Relaxed surfaces of CuMnTe4O10 (P42/nbc)

Miller indices refer to the conventional cell with roughly a = 9.0 Å, c = 12.9 Å. A slab's termination, or an adsorbate's site, needn't be the most stable one. Unless it was free, the lattice is the bulk crystal's, which may come from another functional.

A (110) slab (8 Cu, 8 Mn, 80 O and 32 Te atoms), relaxed in r2SCAN+U:
128
Lattice="12.4434 0 0 0 12.7247 0 0 0 28.5016" pbc="T T F"
O 0 3.181 7.4
O 6.222 9.544 7.4
O 0.577 0.255 7.732
O 11.867 6.107 7.732
O 5.641 6.618 7.732
O 6.803 12.469 7.732
Te 1.068 1.849 8.377
Te 11.376 4.513 8.377
Te 5.153 8.213 8.377
Te 7.29 10.874 8.377
O 12.266 1.801 9.879
O 0.177 4.561 9.879
O 6.399 8.163 9.879
O 6.044 10.924 9.879
Te 9.193 1.513 10.348
Te 3.251 4.85 10.348
Te 9.473 7.876 10.35
Te 2.97 11.211 10.35
O 2.262 0.58 10.435
O 10.181 5.782 10.435
O 3.959 6.943 10.436
O 8.484 12.144 10.436
O 4.94 1.729 10.74
O 7.504 4.634 10.74
O 1.282 8.091 10.743
O 11.161 10.996 10.743
Mn 0.012 0.062 11.097
O 2.571 3.167 11.114
Cu 6.222 3.181 11.061
O 9.873 3.195 11.114
Mn 12.432 6.301 11.097
Mn 6.21 6.424 11.096
Cu 0 9.544 11.065
O 3.651 9.53 11.119
O 8.793 9.557 11.119
Mn 6.234 12.663 11.096
O 7.522 1.726 11.225
Cu 0 3.181 11.225
O 4.922 4.636 11.225
O 11.144 8.088 11.228
Cu 6.222 9.544 11.224
O 1.3 10.999 11.228
O 10.251 0.654 11.684
Te 3.365 1.46 11.738
Te 9.079 4.903 11.738
O 2.192 5.708 11.684
O 8.413 7.016 11.684
Te 2.858 7.821 11.741
Te 9.586 11.266 11.741
O 4.03 12.071 11.684
O 0.406 1.768 12.545
O 12.037 4.594 12.545
O 5.815 8.13 12.544
O 6.628 10.957 12.544
O 5.621 0.593 13.315
O 6.823 5.769 13.315
O 0.601 6.955 13.317
O 11.842 12.132 13.317
O 6.222 3.181 13.577
O 0 9.544 13.577
Te 11.795 1.5 14.078
Te 0.649 4.862 14.078
Te 6.871 7.862 14.077
Te 5.573 11.225 14.077
Te 6.871 1.5 14.423
Te 5.573 4.862 14.423
Te 11.795 7.862 14.424
Te 0.649 11.225 14.424
O 0 3.181 14.925
O 6.222 9.544 14.924
O 0.601 0.593 15.186
O 11.842 5.769 15.186
O 5.62 6.955 15.185
O 6.823 12.132 15.185
O 5.815 1.768 15.957
O 6.628 4.594 15.957
O 0.406 8.13 15.957
O 12.037 10.957 15.957
O 8.414 0.654 16.818
Te 2.857 1.46 16.763
Te 9.586 4.903 16.763
O 4.03 5.708 16.818
O 10.252 7.016 16.818
Te 3.364 7.821 16.761
Te 9.079 11.266 16.761
O 2.192 12.071 16.818
O 11.143 1.726 17.276
Cu 6.222 3.181 17.277
O 1.3 4.636 17.276
O 7.521 8.088 17.274
Cu 0 9.544 17.277
O 4.922 10.999 17.274
Mn 6.21 0.062 17.404
Cu 0 3.181 17.44
O 3.651 3.167 17.387
O 8.792 3.195 17.387
Mn 6.233 6.301 17.404
Mn 0.012 6.424 17.406
O 2.571 9.53 17.382
Cu 6.222 9.544 17.436
O 9.872 9.557 17.382
Mn 12.432 12.663 17.406
O 1.282 1.729 17.762
O 11.161 4.634 17.762
O 4.939 8.091 17.759
O 7.504 10.996 17.759
O 3.96 0.58 18.066
O 8.484 5.782 18.066
O 2.262 6.943 18.066
O 10.181 12.144 18.066
Te 9.472 1.513 18.154
Te 2.971 4.85 18.154
Te 9.192 7.876 18.152
Te 3.251 11.211 18.152
O 6.399 1.801 18.622
O 6.044 4.561 18.622
O 12.266 8.163 18.623
O 0.177 10.924 18.623
Te 5.154 1.849 20.125
Te 7.289 4.513 20.125
Te 1.069 8.213 20.125
Te 11.375 10.874 20.125
O 5.645 0.255 20.77
O 6.799 6.107 20.77
O 0.581 6.618 20.77
O 11.862 12.469 20.77
O 6.222 3.181 21.101
O 0 9.544 21.102

A (100) slab (8 Cu, 8 Mn, 80 O and 32 Te atoms), relaxed in r2SCAN+U with the first 68 atoms held:
128
Lattice="8.7988 0 0 0 12.7247 0 0 0 31.8776" pbc="T T F"
Mn 2.2 0 11.539
Cu 2.2 3.181 11.539
Mn 2.2 6.362 11.539
Cu 2.2 9.544 11.539
O 3.385 1.757 12.239
O 1.014 10.967 12.239
O 2.899 4.605 12.725
O 0.189 5.746 12.671
O 4.21 6.979 12.671
O 1.5 8.12 12.725
Te 4.732 4.868 13.121
Te 8.466 7.856 13.121
O 0.42 3.181 13.319
O 3.98 9.544 13.319
Te 8.18 1.494 13.406
Te 5.018 11.231 13.406
O 1.068 0.617 13.55
O 3.331 12.108 13.55
O 5.468 0.617 13.928
O 7.731 12.108 13.928
Te 3.781 1.494 14.072
Te 0.618 11.231 14.072
O 4.819 3.181 14.159
O 8.379 9.544 14.159
Te 0.333 4.868 14.357
Te 4.067 7.856 14.357
O 7.298 4.605 14.753
O 4.589 5.746 14.807
O 8.61 6.979 14.807
O 5.9 8.12 14.753
O 7.785 1.757 15.24
O 5.413 10.967 15.24
Mn 6.599 0 15.939
Cu 6.599 3.181 15.939
Mn 6.599 6.362 15.939
Cu 6.599 9.544 15.939
O 5.413 1.757 16.638
O 7.785 10.967 16.638
O 5.9 4.605 17.125
O 8.61 5.746 17.07
O 4.589 6.979 17.07
O 7.298 8.12 17.125
Te 4.067 4.868 17.52
Te 0.333 7.856 17.52
O 8.379 3.181 17.719
O 4.819 9.544 17.719
Te 0.618 1.494 17.806
Te 3.781 11.231 17.806
O 7.731 0.617 17.949
O 5.468 12.108 17.949
O 3.331 0.617 18.328
O 1.068 12.108 18.328
Te 5.018 1.494 18.471
Te 8.18 11.231 18.471
O 3.98 3.181 18.558
O 0.42 9.544 18.558
Te 8.466 4.868 18.757
Te 4.732 7.856 18.757
O 1.5 4.605 19.152
O 4.21 5.746 19.207
O 0.189 6.979 19.207
O 2.899 8.12 19.152
O 1.014 1.757 19.639
O 3.385 10.967 19.639
Mn 2.2 0 20.338
Cu 2.2 3.181 20.338
Mn 2.2 6.362 20.338
Cu 2.2 9.544 20.338
O 8.791 10.917 7.307
Mn 6.68 6.463 7.66
O 5.247 1.906 8.034
O 8.67 5.855 8.102
O 4.727 6.92 8.134
Cu 6.936 2.717 8.239
O 6.08 4.54 8.34
O 7.476 8.212 8.283
O 8.695 3.34 8.605
O 7.79 1.015 8.715
Te 0.493 7.972 8.672
O 4.522 9.505 8.651
Te 0.833 1.457 8.932
Te 4.226 4.625 8.885
Te 3.653 11.207 8.928
Te 8.245 11.121 8.998
O 5.345 12.032 9.153
O 3.249 0.655 9.641
O 0.932 12.259 9.598
Te 5.029 1.275 9.785
Te 8.649 4.94 9.796
Te 4.687 7.899 9.784
O 0.5 9.604 9.762
O 4.296 3.213 10.167
O 1.665 4.642 10.242
O 0.329 6.975 10.31
O 2.869 8.064 10.289
O 4.337 5.798 10.366
O 0.987 1.87 10.775
O 3.314 10.925 10.768
O 0.971 10.878 21.046
O 3.348 1.787 21.079
O 2.964 4.65 21.478
O 4.317 6.965 21.515
O 0.456 5.573 21.587
O 1.562 8.051 21.564
O 4.054 9.516 21.914
Te 4.808 11.261 22.01
Te 4.711 4.921 22.125
Te 8.582 7.665 22.11
O 0.779 0.467 22.24
O 3.149 12.084 22.281
Te 8.3 2.059 22.639
O 1.204 2.938 22.635
O 5.317 0.788 22.752
Te 3.608 1.624 22.938
Te 0.742 11.33 22.857
O 7.64 11.554 22.972
Te 4.211 7.861 23.199
O 8.615 9.287 23.197
O 4.473 3.297 23.258
Te 0.735 4.893 23.346
O 7.863 3.993 23.425
O 6.032 8.175 23.488
Cu 6.844 9.88 23.523
O 4.398 5.873 23.745
O 0.016 6.742 23.769
O 5.293 11.031 23.878
Mn 6.509 0.036 24.223
O 7.977 1.365 24.343

A (211) slab (12 Cu, 12 Mn, 120 O and 48 Te atoms), relaxed in r2SCAN+U with the first 76 atoms held:
192
Lattice="15.4705 0 0 -5.4619 16.9388 0 0 0 27.1807" pbc="T T F"
O 4.88 8.325 11.309
O 6.119 15.678 11.275
Te 4.127 16.659 11.289
O 2.149 16.794 11.309
Te 1.581 6.392 11.604
Cu 1.365 2.621 11.711
Cu -1.365 11.09 11.711
Te -1.581 7.32 11.818
O 10.59 5.387 12.113
O 7.86 13.856 12.113
Te 5.881 13.992 12.132
O 3.889 14.972 12.147
O -0.1 5.707 12.188
O -0.48 2.843 12.394
O 9.838 12.111 12.415
O -3.131 16.313 12.36
O 2.378 4.797 12.471
Te 9.153 6.685 12.538
O 7.12 7.577 12.522
O -0.353 13.266 12.471
O -0.432 16.052 12.455
O 4.618 3.376 12.576
O -2.934 11.907 12.602
Te 1.625 13.221 12.601
Mn 3.982 1.075 12.651
Mn 1.251 9.544 12.651
O 13.069 4.716 12.79
Te -1.691 14.687 12.823
Te 11.388 3.882 13.129
O 2.022 7.494 13.079
O -0.869 9.928 13.235
O 4.641 6.199 13.297
O 3.371 9.887 13.261
O 2.139 2.054 13.443
Te 6.651 2.95 13.361
O 3.617 12.782 13.478
Te 9.198 13.514 13.535
Cu 3.868 7.998 13.59
Te 11.277 10.952 13.645
Cu 1.137 16.468 13.59
O 8.327 5.474 13.737
O 1.387 11.684 13.703
Te 3.815 4.577 13.819
O 5.825 1.328 13.884
O 5.873 14.538 13.945
O 1.633 14.579 13.92
O 8.444 0.034 14.102
Te -0.922 3.645 14.052
O 12.868 2.811 14.391
Te 6.696 9.78 14.358
Mn 6.484 6.452 14.53
Mn 3.753 14.922 14.53
Te 1.313 0.843 14.642
O 5.848 4.152 14.604
Te 3.379 11.245 14.58
O 7.939 12.559 14.579
O 8.088 2.731 14.709
O 5.436 8.414 14.725
O 5.357 11.2 14.709
O -2.116 16.889 14.659
O 10.946 4.685 14.787
O 8.135 8.153 14.82
O 10.637 12.355 14.766
O 10.566 1.82 14.993
O 1.115 9.494 15.034
Te -0.877 10.474 15.049
O -0.124 2.141 15.068
O -2.855 10.61 15.068
Te 12.047 0.207 15.363
Cu 9.101 4.906 15.47
Cu 6.37 13.376 15.47
Te 8.886 1.136 15.577
O 2.855 7.672 15.872
Te 0.877 7.808 15.891
O -1.115 8.788 15.906
O 0.124 16.141 15.872
O 0.212 4.101 7.541
O 11.246 0.559 7.763
O -1.866 13.499 7.847
O 7.816 11.203 8.066
O 10.08 2.752 8.337
Te 6.257 12.231 8.28
Cu 9.493 0.843 8.432
O 2.92 3.402 8.446
O 0.355 11.633 8.387
Te 1.038 2.833 8.494
O 7.526 4.536 8.517
O 4.9 1.43 8.647
Te 12.078 2.333 8.574
O 9.747 9.45 8.605
O 10.053 5.468 8.841
O 7.782 1.435 9.012
O 7.008 13.809 9.017
Mn 6.279 15.929 8.995
Mn 9.057 7.304 9.067
Te -0.808 13.046 9.209
O 2.974 10.959 9.318
Te 1.172 10.182 9.388
Te 8.96 4.007 9.461
Te 11.811 9.187 9.532
O 9.741 12.475 9.462
O 4.152 16.092 9.472
O 14.192 1.981 9.573
O 8.343 16.091 9.558
O 7.253 8.155 9.654
Te 8.941 10.775 9.727
Te 6.397 0.407 9.754
Te 4.265 2.825 9.756
Cu 11.7 5.731 9.789
O 5.699 11.386 9.834
Cu 8.859 14.215 9.8
O 12.233 3.882 9.869
O 10.963 7.577 10.028
O -2.015 11.776 10.039
O 11.884 1.189 10.151
O 0.791 3.682 10.215
O -1.972 6.245 10.32
O 10.876 10.419 10.649
Te -3.743 16.059 10.572
Mn -1.255 4.135 10.698
Te 13.842 0.602 10.809
O 2.974 1.843 10.793
Te 6.366 7.039 10.848
O 2.455 9.084 10.835
Mn -3.932 12.636 10.754
O 10.524 14.593 10.778
O 8.341 6.083 10.91
Te 4.057 10.105 10.873
O 0.38 0.434 11.01
O 5.68 1.61 11.036
O -2.374 8.988 10.98
O 0.561 10.918 11.027
O -2.321 14.343 11.042
O 0.097 8.039 11.263
O 4.908 16.427 15.918
O 4.787 5.917 16.144
O 7.324 10.123 16.138
O 10.086 7.093 16.171
O 4.443 13.548 16.154
O 7.379 15.478 16.2
Te 4.101 0.488 16.333
O 2.125 1.444 16.271
Te 0.947 14.361 16.309
O 2.55 15.381 16.346
O 7.492 5.684 16.388
Te 12.095 6.925 16.372
O 9.951 9.873 16.403
Mn 8.936 11.831 16.427
Mn 11.722 3.392 16.482
O 9.599 14.047 16.531
Te 8.747 8.407 16.609
O 12.439 1.282 16.861
O 9.675 3.845 16.965
O -1.418 6.339 17.031
O 7.019 12.689 17.142
O 9.513 16.889 17.152
O 13.704 3.645 17.311
O -0.695 13.078 17.348
Cu 14.237 1.796 17.391
Te 6.201 4.701 17.424
Te 4.069 7.12 17.427
Cu 11.615 10.251 17.381
Te -3.937 13.691 17.454
O -2.248 16.311 17.527
O 11.744 5.545 17.608
O 12.131 8.375 17.623
Te 8.664 15.279 17.648
Te 1.507 3.519 17.72
O 0.852 8.374 17.708
O 10.733 11.991 17.719
Te 3.832 14.284 17.793
O 2.03 13.507 17.864
Te 5.812 11.419 17.969
Mn 1.409 0.223 18.114
O 2.685 6.091 18.168
Mn -1.275 8.537 18.186
O -2.004 10.656 18.165
O 0.413 2.059 18.34
O 5.566 6.096 18.534
Te -1.611 5.194 18.608
O -4.743 15.016 18.576
O 2.94 2.989 18.665
O 7.546 4.124 18.734
Te 9.427 4.693 18.687
Cu 0.973 6.684 18.748
O 0.386 4.775 18.843
O 4.648 12.832 18.793
Te -1.253 12.234 18.902
O -2.812 13.263 19.115
O 6.869 10.963 19.331
O -0.779 6.968 19.418
O 10.253 3.423 19.638

A (101) slab (8 Cu, 8 Mn, 80 O and 32 Te atoms), relaxed in r2SCAN+U:
128
Lattice="8.7988 0 0 0 15.4705 0 0 0 28.7543" pbc="T T F"
O 7.276 2.278 7.259
Te 0.313 2.067 7.477
O 4.803 15.321 7.539
O 0.374 0.253 7.733
Cu 6.328 3.833 7.699
Te 3.53 9.367 7.768
O 5.12 5.234 7.885
O 4.687 7.992 7.896
Te 0.033 9.074 7.882
O 4.661 2.832 8.305
O 0.114 10.856 8.339
O 1.819 8.59 8.52
O 7.779 4.935 8.559
Mn 1.74 14.617 8.76
O 2.664 12.776 8.94
Te 4.795 0.909 8.99
Mn 6.171 6.637 8.959
O 2.899 0.931 9.135
O 7.725 8.358 9.195
O 4.065 10.367 9.245
O 0.367 2.577 9.325
Te 3.891 4.371 9.343
Te 4.444 12.486 9.363
O 8.684 13.363 9.352
Te 8.139 4.14 10.241
Te 0.185 11.774 10.305
O 4.45 14.348 10.286
O 5.431 4.911 10.394
O 1.086 4.848 10.57
O 7.233 11.094 10.555
Cu 2.133 1.638 10.73
O 5.488 7.69 10.705
Cu 6.682 9.214 10.84
O 1.265 15.269 10.805
O 3.454 3.104 10.85
O 7.76 6.039 11.056
Te 8.258 14.862 11.089
O 4.423 12.07 11.219
Te 0.695 6.822 11.324
O 3.295 5.984 11.374
O 8.5 13.108 11.866
Te 5.011 6.367 12.001
O 1.025 2.435 12.141
O 8.45 8.381 12.119
Te 4.068 14.039 12.167
O 3.964 0.529 12.29
Mn 2.352 4.207 12.401
O 5.957 9.827 12.575
Mn 6.596 11.905 12.58
O 5.885 13.995 12.644
O 8.267 0.152 12.867
O 1.003 6.047 13.014
Te 4.12 9.713 13.065
O 8.621 10.833 13.128
Te 5.017 1.928 13.248
O 4.245 7.763 13.222
Te 0.607 1.599 13.777
O 4.56 11.758 13.771
O 3.324 2.563 13.86
Te 8.483 9.121 13.943
O 7.715 2.429 14.075
O 3.348 5.226 14.126
O 1.516 8.685 14.173
Cu 2.196 6.822 14.343
Cu 6.587 14.572 14.402
O 5.435 0.697 14.619
O 7.268 12.71 14.571
O 1.066 3.496 14.668
Te 0.302 12.276 14.802
O 5.458 3.361 14.885
Te 8.174 4.326 14.967
O 4.224 9.635 14.977
Te 3.766 3.995 15.497
O 4.536 13.631 15.521
O 0.163 10.563 15.613
Te 4.663 11.681 15.683
O 7.78 15.347 15.731
O 0.512 5.774 15.875
O 2.896 7.399 16.101
Mn 2.186 9.489 16.167
O 2.826 11.567 16.17
Mn 6.431 1.716 16.344
O 4.818 5.394 16.455
O 7.757 3.489 16.604
Te 4.712 7.354 16.582
O 0.333 13.013 16.624
Te 3.77 15.026 16.744
O 0.282 8.287 16.879
Te 8.088 14.573 17.421
O 5.488 15.408 17.369
O 4.358 9.323 17.53
Te 0.525 6.532 17.654
O 1.024 15.354 17.689
O 5.33 2.818 17.896
O 7.519 6.125 17.941
Cu 2.099 12.18 17.906
Cu 6.648 4.285 18.015
O 3.295 13.703 18.039
O 7.699 1.076 18.174
O 1.548 10.3 18.19
O 3.353 1.011 18.35
Te 8.597 9.618 18.443
Te 0.645 1.783 18.504
O 4.328 7.044 18.462
Te 4.893 1.549 19.402
O 8.418 3.347 19.419
O 0.102 8.028 19.393
Te 4.34 8.905 19.386
O 4.721 11.024 19.503
O 5.883 4.992 19.609
O 1.057 13.036 19.55
Te 3.988 5.013 19.762
O 6.121 8.614 19.803
Mn 2.612 14.754 19.787
Mn 7.045 6.774 19.987
O 1.005 0.989 20.186
O 6.964 12.803 20.226
O 4.127 3.089 20.444
O 8.669 10.537 20.408
O 4.096 13.4 20.848
O 3.664 0.686 20.859
Te 8.751 12.319 20.864
Cu 2.458 2.088 21.044
O 8.41 5.668 21.014
Te 5.254 12.026 20.98
O 3.986 6.073 21.211
Te 8.475 3.854 21.268
O 1.514 3.648 21.479
